Relaxed crystal structures

Fe8Al (I4/mmm), relaxed in OFR2:
{"group": "I4/mmm", "cell": {"a": 8.472, "c": 2.817}, "sites": [["Fe", "8h", 0.3288, 0.3288, 0], ["Fe", "8i", 0.3314, 0, 0], ["Al", "2a", 0, 0, 0]]}
